Relaxed structures from a DFT study of Hf(NEtMe)4 adsorbed on bare TiN(100)

They can include metastable forms and reference structures, such as a clean host or a free molecule. Learned potentials proposed many of the starting structures, and made any amorphous part.

A slab (C12H32HfN84Ti80), relaxed in r2SCAN+rVV10 with the first 80 atoms held:
209
Lattice="13.3585 0 0 0 13.3585 0 0 0 30" pbc="T T F"
N 0 0 5
N 6.679 0 5
Ti 4.676 0.668 5
Ti 11.355 0.668 5
N 2.672 1.336 5
N 9.351 1.336 5
Ti 0.668 2.004 5
Ti 7.347 2.004 5
N 5.343 2.672 5
N 12.023 2.672 5
Ti 3.34 3.34 5
Ti 10.019 3.34 5
N 1.336 4.008 5
N 8.015 4.008 5
Ti 6.011 4.676 5
Ti 12.691 4.676 5
N 4.008 5.343 5
N 10.687 5.343 5
Ti 2.004 6.011 5
Ti 8.683 6.011 5
N 0 6.679 5
N 6.679 6.679 5
Ti 4.676 7.347 5
Ti 11.355 7.347 5
N 2.672 8.015 5
N 9.351 8.015 5
Ti 0.668 8.683 5
Ti 7.347 8.683 5
N 5.343 9.351 5
N 12.023 9.351 5
Ti 3.34 10.019 5
Ti 10.019 10.019 5
N 1.336 10.687 5
N 8.015 10.687 5
Ti 6.011 11.355 5
Ti 12.691 11.355 5
N 4.008 12.023 5
N 10.687 12.023 5
Ti 2.004 12.691 5
Ti 8.683 12.691 5
Ti 0 0 7.112
Ti 6.679 0 7.112
N 4.676 0.668 7.112
N 11.355 0.668 7.112
Ti 2.672 1.336 7.112
Ti 9.351 1.336 7.112
N 0.668 2.004 7.112
N 7.347 2.004 7.112
Ti 5.343 2.672 7.112
Ti 12.023 2.672 7.112
N 3.34 3.34 7.112
N 10.019 3.34 7.112
Ti 1.336 4.008 7.112
Ti 8.015 4.008 7.112
N 6.011 4.676 7.112
N 12.691 4.676 7.112
Ti 4.008 5.343 7.112
Ti 10.687 5.343 7.112
N 2.004 6.011 7.112
N 8.683 6.011 7.112
Ti 0 6.679 7.112
Ti 6.679 6.679 7.112
N 4.676 7.347 7.112
N 11.355 7.347 7.112
Ti 2.672 8.015 7.112
Ti 9.351 8.015 7.112
N 0.668 8.683 7.112
N 7.347 8.683 7.112
Ti 5.343 9.351 7.112
Ti 12.023 9.351 7.112
N 3.34 10.019 7.112
N 10.019 10.019 7.112
Ti 1.336 10.687 7.112
Ti 8.015 10.687 7.112
N 6.011 11.355 7.112
N 12.691 11.355 7.112
Ti 4.008 12.023 7.112
Ti 10.687 12.023 7.112
N 2.004 12.691 7.112
N 8.683 12.691 7.112
N 6.678 0.001 9.232
Ti 4.665 0.646 9.22
Ti 11.376 0.66 9.235
N 2.669 1.325 9.245
N 9.355 1.335 9.24
Ti 0.665 1.981 9.215
Ti 7.344 2.006 9.216
N 5.343 2.67 9.234
N 12.022 2.668 9.229
Ti 3.342 3.341 9.217
Ti 10.017 3.342 9.22
N 1.335 4.004 9.228
N 8.016 4.008 9.237
Ti 6.016 4.682 9.217
Ti 12.689 4.667 9.212
N 4.01 5.345 9.236
N 10.687 5.342 9.237
Ti 2.006 6.012 9.216
Ti 8.683 6.011 9.219
N 0 6.68 9.233
N 6.68 6.683 9.237
Ti 11.35 7.342 9.218
Ti 4.675 7.35 9.22
N 2.675 8.02 9.229
N 9.351 8.016 9.237
Ti 0.676 8.703 9.223
Ti 7.351 8.682 9.217
N 5.339 9.354 9.241
N 12.024 9.354 9.232
Ti 10.025 10.02 9.22
Ti 3.33 10.051 9.245
N 1.336 10.687 9.244
N 8.011 10.688 9.239
Ti 5.986 11.362 9.234
Ti 12.717 11.372 9.248
N 10.692 12.022 9.24
Ti 8.682 12.691 9.216
N 4 12.026 9.272
N 0.007 13.356 9.264
Ti 1.996 12.666 9.384
Ti 6.695 0.008 11.22
Ti 9.35 1.34 11.229
Ti 2.692 1.387 11.232
Ti 5.357 2.681 11.219
Ti 12.014 2.688 11.221
Ti 1.33 4.024 11.214
Ti 8.017 4.007 11.23
Ti 4.009 5.337 11.228
Ti 10.689 5.346 11.23
Ti 0 6.673 11.216
Ti 6.679 6.681 11.231
Ti 2.69 7.985 11.223
Ti 9.348 8.014 11.23
Ti 5.349 9.347 11.227
Ti 11.994 9.333 11.222
Ti 8.018 10.684 11.226
Ti 10.677 12.019 11.229
N 4.689 0.69 11.337
N 0.671 2.025 11.317
N 0.656 8.639 11.32
Ti 1.309 10.596 11.335
Ti 13.344 0.042 11.381
N 11.343 0.68 11.378
N 7.351 2.009 11.392
N 3.343 3.341 11.393
N 10.017 3.344 11.388
N 6.016 4.677 11.387
N 12.69 4.675 11.387
N 2.005 6.007 11.389
N 8.682 6.011 11.388
N 4.682 7.344 11.391
N 11.351 7.342 11.391
N 7.347 8.683 11.39
N 3.354 10 11.372
N 10.014 10.017 11.393
N 12.668 11.342 11.378
N 6.025 11.352 11.373
Ti 4.039 12.054 11.414
N 8.684 12.693 11.388
N 1.989 12.683 11.579
H 12.544 2.224 13.479
H 1.742 2.588 13.49
H 2.072 8.301 13.497
H 12.47 10.169 13.544
H 6.769 12.329 13.597
N 0.07 0.314 13.742
H 13.246 8.606 13.746
N 1.209 10.226 13.67
N 3.974 12.362 13.722
H 4.932 0.922 13.808
H 3.236 9.607 13.827
Hf 1.777 12.281 13.819
H 3.196 0.973 13.902
H 4.997 10.551 13.922
H 12.297 11.888 13.925
H 11.338 13.356 13.88
C 2.235 9.25 14.048
C 13.271 9.652 14.084
C 4.076 0.376 14.218
C 13.231 1.706 14.176
C 12.273 12.922 14.262
C 1.11 2.553 14.38
C 4.937 11.509 14.447
H 0.815 3.581 14.612
C 6.345 12.077 14.572
H 6.998 11.323 15.019
H 12.673 1.702 15.122
H 2.178 8.975 15.105
H 1.714 2.183 15.211
H 6.38 12.961 15.208
H 4.095 0.413 15.313
H 12.231 12.935 15.359
H 4.58 11.299 15.462
C 12.968 9.7 15.578
H 11.967 9.3 15.755
N 1.741 12.392 15.925
H 13.015 10.721 15.956
H 2.774 10.559 16.099
H 0.504 0.675 16.24
H 0.311 9.095 16.154
C 2.393 11.368 16.721
C 1.113 13.346 16.821
H 2.796 1.343 17.07
H 3.246 11.746 17.303
H 1.689 10.919 17.441
H 0.418 12.813 17.498
C 2.07 0.809 17.688
H 1.512 1.547 18.268
H 2.623 0.188 18.393

The free adsorbate (C12H32HfN4), relaxed in r2SCAN+rVV10:
49
C12H32HfN4
Hf -0.288 -0.043 0
C 3.304 -0.245 -2.052
C 2.59 -0.906 -0.875
N 1.746 -0.006 -0.108
C 2.498 0.944 0.69
H 2.577 0.165 -2.756
H 3.954 0.567 -1.724
H 3.923 -0.971 -2.583
H 3.341 -1.366 -0.21
H 1.967 -1.725 -1.25
H 1.825 1.507 1.345
H 3.231 0.434 1.333
H 3.045 1.68 0.085
C -1.272 2.353 3.163
C -1.837 1.104 2.489
N -0.824 0.218 1.944
C -0.096 -0.526 2.955
H -0.695 2.939 2.444
H -0.618 2.098 3.998
H -2.076 2.981 3.552
H -2.463 0.554 3.208
H -2.499 1.415 1.674
H 0.464 0.119 3.644
H 0.634 -1.194 2.485
H -0.77 -1.151 3.56
C 0.633 3.007 -1.513
C -0.794 2.6 -1.826
N -1.191 1.392 -1.137
C -2.596 1.092 -1.357
H 1.336 2.223 -1.801
H 0.757 3.191 -0.443
H 0.898 3.922 -2.045
H -1.475 3.421 -1.546
H -0.913 2.475 -2.916
H -2.886 0.166 -0.845
H -2.827 0.953 -2.425
H -3.249 1.893 -0.98
C -0.133 -4.151 0.142
C -1.182 -3.043 0.195
N -0.866 -1.892 -0.631
C -1.001 -2.14 -2.053
H -0.413 -4.98 0.796
H 0.838 -3.77 0.465
H -0.02 -4.551 -0.867
H -1.29 -2.704 1.231
H -2.161 -3.457 -0.099
H -2.009 -2.501 -2.308
H -0.282 -2.878 -2.432
H -0.834 -1.215 -2.617

A slab (C12H32HfN84Ti80), relaxed in rev-vdW-DF2 with the first 80 atoms held:
209
Lattice="13.3772 0 0 0 13.3772 0 0 0 30.042" pbc="T T F"
N 0 0 5.007
N 6.688 0 5.007
Ti 4.683 0.669 5.007
Ti 11.371 0.669 5.007
N 2.676 1.338 5.007
N 9.364 1.338 5.007
Ti 0.669 2.007 5.007
Ti 7.357 2.007 5.007
N 5.351 2.676 5.007
N 12.04 2.676 5.007
Ti 3.345 3.345 5.007
Ti 10.033 3.345 5.007
N 1.338 4.014 5.007
N 8.026 4.014 5.007
Ti 6.019 4.683 5.007
Ti 12.709 4.683 5.007
N 4.014 5.351 5.007
N 10.702 5.351 5.007
Ti 2.007 6.019 5.007
Ti 8.695 6.019 5.007
N 0 6.688 5.007
N 6.688 6.688 5.007
Ti 4.683 7.357 5.007
Ti 11.371 7.357 5.007
N 2.676 8.026 5.007
N 9.364 8.026 5.007
Ti 0.669 8.695 5.007
Ti 7.357 8.695 5.007
N 5.351 9.364 5.007
N 12.04 9.364 5.007
Ti 3.345 10.033 5.007
Ti 10.033 10.033 5.007
N 1.338 10.702 5.007
N 8.026 10.702 5.007
Ti 6.019 11.371 5.007
Ti 12.709 11.371 5.007
N 4.014 12.04 5.007
N 10.702 12.04 5.007
Ti 2.007 12.709 5.007
Ti 8.695 12.709 5.007
Ti 0 0 7.122
Ti 6.688 0 7.122
N 4.683 0.669 7.122
N 11.371 0.669 7.122
Ti 2.676 1.338 7.122
Ti 9.364 1.338 7.122
N 0.669 2.007 7.122
N 7.357 2.007 7.122
Ti 5.351 2.676 7.122
Ti 12.04 2.676 7.122
N 3.345 3.345 7.122
N 10.033 3.345 7.122
Ti 1.338 4.014 7.122
Ti 8.026 4.014 7.122
N 6.019 4.683 7.122
N 12.709 4.683 7.122
Ti 4.014 5.351 7.122
Ti 10.702 5.351 7.122
N 2.007 6.019 7.122
N 8.695 6.019 7.122
Ti 0 6.688 7.122
Ti 6.688 6.688 7.122
N 4.683 7.357 7.122
N 11.371 7.357 7.122
Ti 2.676 8.026 7.122
Ti 9.364 8.026 7.122
N 0.669 8.695 7.122
N 7.357 8.695 7.122
Ti 5.351 9.364 7.122
Ti 12.04 9.364 7.122
N 3.345 10.033 7.122
N 10.033 10.033 7.122
Ti 1.338 10.702 7.122
Ti 8.026 10.702 7.122
N 6.019 11.371 7.122
N 12.709 11.371 7.122
Ti 4.014 12.04 7.122
Ti 10.702 12.04 7.122
N 2.007 12.709 7.122
N 8.695 12.709 7.122
N 6.688 0.001 9.245
Ti 4.671 0.646 9.232
Ti 11.391 0.66 9.245
Ti 0.665 1.983 9.228
Ti 7.355 2.009 9.226
N 5.35 2.674 9.247
N 12.039 2.672 9.242
Ti 3.346 3.346 9.226
Ti 10.031 3.346 9.229
N 1.336 4.01 9.241
Ti 6.024 4.688 9.226
Ti 12.706 4.675 9.222
Ti 2.009 6.02 9.225
Ti 8.695 6.02 9.229
N 0 6.69 9.246
Ti 4.682 7.36 9.229
Ti 11.366 7.352 9.227
N 2.679 8.031 9.242
Ti 0.677 8.715 9.233
Ti 7.361 8.694 9.227
N 12.04 9.367 9.244
Ti 10.038 10.034 9.229
Ti 5.994 11.379 9.245
Ti 8.694 12.709 9.226
N 2.673 1.328 9.257
N 9.368 1.337 9.253
N 8.027 4.013 9.251
N 10.701 5.349 9.251
N 4.016 5.352 9.25
N 6.689 6.692 9.252
N 9.364 8.027 9.251
N 5.347 9.367 9.255
Ti 3.334 10.066 9.258
N 1.338 10.702 9.257
N 8.022 10.703 9.252
Ti 12.736 11.388 9.261
N 4.005 12.043 9.285
N 10.707 12.039 9.253
N 0.007 13.375 9.275
Ti 1.999 12.684 9.388
Ti 6.704 0.008 11.234
Ti 9.363 1.342 11.243
Ti 2.693 1.388 11.246
Ti 5.365 2.685 11.233
Ti 12.03 2.692 11.235
Ti 1.331 4.029 11.228
Ti 8.028 4.013 11.246
Ti 4.015 5.344 11.243
Ti 10.703 5.353 11.246
Ti 0 6.683 11.231
Ti 6.689 6.69 11.247
Ti 2.693 7.997 11.236
Ti 9.361 8.024 11.245
Ti 12.011 9.347 11.235
Ti 5.356 9.36 11.242
Ti 8.028 10.699 11.24
Ti 10.692 12.036 11.243
N 0.671 2.028 11.338
N 0.657 8.652 11.338
Ti 13.365 0.039 11.393
N 4.695 0.692 11.352
N 11.359 0.681 11.393
N 7.361 2.011 11.405
N 3.347 3.346 11.407
N 10.031 3.349 11.402
N 6.024 4.684 11.401
N 12.707 4.681 11.401
N 2.008 6.015 11.402
N 8.694 6.02 11.402
N 4.688 7.354 11.405
N 11.367 7.352 11.404
N 7.358 8.695 11.404
N 3.359 10.014 11.391
N 10.028 10.031 11.406
Ti 1.312 10.611 11.351
N 6.032 11.368 11.391
N 12.685 11.357 11.396
Ti 4.041 12.073 11.428
N 8.696 12.71 11.401
N 1.991 12.702 11.591
H 12.536 2.22 13.51
H 1.724 2.611 13.52
H 2.076 8.293 13.524
H 12.482 10.179 13.568
H 6.793 12.346 13.604
N 1.211 10.228 13.699
N 0.056 0.307 13.777
H 4.912 0.979 13.806
H 13.26 8.6 13.755
H 3.251 9.612 13.834
N 3.975 12.413 13.751
H 11.327 0.009 13.896
H 3.162 1.003 13.906
H 12.279 11.899 13.927
Hf 1.772 12.293 13.851
H 4.997 10.594 14
C 2.245 9.253 14.071
C 13.287 9.65 14.108
C 4.058 0.42 14.228
C 13.233 1.704 14.212
C 12.263 12.935 14.281
C 1.089 2.566 14.418
C 4.944 11.577 14.497
C 6.359 12.145 14.597
H 0.777 3.597 14.652
H 2.203 8.982 15.14
H 7.012 11.406 15.088
H 12.669 1.698 15.166
H 6.398 13.068 15.192
H 4.083 0.473 15.332
H 1.703 2.204 15.254
H 12.211 12.935 15.386
H 4.589 11.402 15.529
C 12.976 9.678 15.605
H 11.967 9.269 15.771
H 13.012 10.702 16.001
N 1.745 12.382 15.97
H 0.302 9.063 16.183
H 2.806 10.551 16.154
H 0.48 0.642 16.282
C 2.397 11.357 16.775
C 1.105 13.337 16.867
H 2.771 1.359 17.108
H 3.237 11.747 17.382
H 1.679 10.892 17.485
H 0.414 12.793 17.553
C 2.054 0.802 17.732
H 1.478 1.531 18.322
H 2.629 0.188 18.439

A slab (C12H32HfN84Ti80), relaxed in vdW-DF2 with the first 80 atoms held:
209
Lattice="13.6898 0 0 0 13.6898 0 0 0 30.744" pbc="T T F"
N 0 0 5.124
N 6.845 0 5.124
Ti 4.792 0.685 5.124
Ti 11.637 0.685 5.124
N 2.738 1.369 5.124
N 9.583 1.369 5.124
Ti 0.685 2.054 5.124
Ti 7.529 2.054 5.124
N 5.476 2.738 5.124
N 12.321 2.738 5.124
Ti 3.423 3.423 5.124
Ti 10.268 3.423 5.124
N 1.369 4.107 5.124
N 8.214 4.107 5.124
Ti 6.16 4.792 5.124
Ti 13.006 4.792 5.124
N 4.107 5.476 5.124
N 10.952 5.476 5.124
Ti 2.054 6.16 5.124
Ti 8.898 6.16 5.124
N 0 6.845 5.124
N 6.845 6.845 5.124
Ti 4.792 7.529 5.124
Ti 11.637 7.529 5.124
N 2.738 8.214 5.124
N 9.583 8.214 5.124
Ti 0.685 8.898 5.124
Ti 7.529 8.898 5.124
N 5.476 9.583 5.124
N 12.321 9.583 5.124
Ti 3.423 10.268 5.124
Ti 10.268 10.268 5.124
N 1.369 10.952 5.124
N 8.214 10.952 5.124
Ti 6.16 11.637 5.124
Ti 13.006 11.637 5.124
N 4.107 12.321 5.124
N 10.952 12.321 5.124
Ti 2.054 13.006 5.124
Ti 8.898 13.006 5.124
Ti 0 0 7.288
Ti 6.845 0 7.288
N 4.792 0.685 7.288
N 11.637 0.685 7.288
Ti 2.738 1.369 7.288
Ti 9.583 1.369 7.288
N 0.685 2.054 7.288
N 7.529 2.054 7.288
Ti 5.476 2.738 7.288
Ti 12.321 2.738 7.288
N 3.423 3.423 7.288
N 10.268 3.423 7.288
Ti 1.369 4.107 7.288
Ti 8.214 4.107 7.288
N 6.16 4.792 7.288
N 13.006 4.792 7.288
Ti 4.107 5.476 7.288
Ti 10.952 5.476 7.288
N 2.054 6.16 7.288
N 8.898 6.16 7.288
Ti 0 6.845 7.288
Ti 6.845 6.845 7.288
N 4.792 7.529 7.288
N 11.637 7.529 7.288
Ti 2.738 8.214 7.288
Ti 9.583 8.214 7.288
N 0.685 8.898 7.288
N 7.529 8.898 7.288
Ti 5.476 9.583 7.288
Ti 12.321 9.583 7.288
N 3.423 10.268 7.288
N 10.268 10.268 7.288
Ti 1.369 10.952 7.288
Ti 8.214 10.952 7.288
N 6.16 11.637 7.288
N 13.006 11.637 7.288
Ti 4.107 12.321 7.288
Ti 10.952 12.321 7.288
N 2.054 13.006 7.288
N 8.898 13.006 7.288
Ti 7.526 2.058 9.44
Ti 3.427 3.425 9.442
Ti 10.265 3.425 9.446
Ti 6.167 4.801 9.442
Ti 13.002 4.784 9.436
Ti 2.055 6.16 9.436
Ti 8.896 6.16 9.447
Ti 4.791 7.532 9.446
Ti 11.628 7.52 9.441
Ti 7.533 8.897 9.444
Ti 10.274 10.268 9.443
Ti 8.898 13.006 9.439
N 6.844 0.002 9.471
Ti 4.773 0.65 9.457
Ti 11.664 0.674 9.47
N 2.735 1.357 9.489
N 9.588 1.368 9.481
Ti 0.68 2.016 9.454
N 5.476 2.736 9.474
N 12.32 2.735 9.47
N 1.367 4.103 9.466
N 8.215 4.107 9.478
N 4.11 5.477 9.476
N 10.95 5.474 9.478
N -0.001 6.846 9.471
N 6.845 6.849 9.479
N 2.742 8.219 9.469
N 9.581 8.214 9.477
Ti 0.694 8.924 9.458
N 5.47 9.587 9.482
N 12.321 9.586 9.47
Ti 3.409 10.316 9.492
N 1.37 10.954 9.493
N 8.209 10.953 9.479
Ti 6.127 11.645 9.469
Ti 13.044 11.663 9.493
N 4.096 12.325 9.515
N 10.958 12.32 9.48
N 0.011 13.686 9.509
Ti 2.045 12.976 9.658
Ti 6.874 0.011 11.499
Ti 2.76 1.44 11.52
Ti 9.584 1.373 11.512
Ti 5.498 2.745 11.501
Ti 12.306 2.761 11.503
Ti 1.357 4.131 11.491
Ti 8.216 4.107 11.517
Ti 4.111 5.46 11.512
Ti 10.954 5.482 11.516
Ti 6.842 6.846 11.518
Ti 13.688 6.843 11.497
Ti 2.764 8.165 11.499
Ti 9.574 8.21 11.515
Ti 5.479 9.578 11.511
Ti 12.276 9.563 11.497
Ti 8.215 10.947 11.508
Ti 10.937 12.316 11.509
N 4.809 0.711 11.62
N 0.688 2.079 11.602
N 0.669 8.851 11.602
Ti 1.342 10.84 11.644
N 6.176 11.636 11.648
Ti 13.68 0.048 11.694
N 11.624 0.698 11.654
N 7.536 2.058 11.658
N 3.426 3.425 11.66
N 10.268 3.428 11.656
N 6.166 4.792 11.654
N 13.003 4.792 11.654
N 2.054 6.154 11.654
N 8.896 6.161 11.656
N 4.796 7.524 11.659
N 11.629 7.526 11.658
N 7.527 8.898 11.658
N 3.437 10.238 11.654
N 10.26 10.265 11.66
N 12.976 11.617 11.657
Ti 4.149 12.376 11.732
N 8.9 13.008 11.656
N 2.039 12.998 11.919
H 12.982 2.26 13.911
H 1.853 2.546 13.901
H 2.071 8.521 13.931
H 12.829 10.507 13.991
H 6.921 12.477 14.032
N 1.255 10.487 14.089
N 4.091 12.688 14.132
N 0.076 0.287 14.158
H 13.541 8.911 14.151
H 3.277 9.79 14.206
Hf 1.837 12.571 14.249
H 11.638 0.143 14.334
H 5.258 0.817 14.268
H 3.531 1.057 14.279
H 5.004 10.794 14.319
H 12.456 12.283 14.278
C 2.275 9.465 14.464
C 13.606 9.946 14.511
C 4.323 0.384 14.634
C 13.639 1.715 14.609
C 12.532 13.293 14.669
C 1.241 2.515 14.803
C 5.017 11.745 14.856
C 6.485 12.203 14.994
H 0.986 3.55 15.054
H 7.074 11.374 15.398
H 2.246 9.222 15.53
H 13.098 1.732 15.563
H 1.848 2.117 15.617
H 4.314 0.42 15.731
H 6.59 13.047 15.679
H 12.51 13.249 15.766
H 4.65 11.55 15.869
C 13.298 9.958 16.024
H 12.293 9.556 16.18
H 13.337 10.968 16.433
N 1.824 12.663 16.402
H 0.303 9.334 16.589
H 2.867 10.813 16.603
H 0.545 0.606 16.746
C 2.479 11.62 17.219
C 1.18 13.628 17.318
H 2.843 1.353 17.531
H 3.322 12.004 17.809
H 1.764 11.175 17.93
H 0.515 13.083 18.011
C 2.147 0.801 18.168
H 1.577 1.524 18.758
H 2.732 0.197 18.863
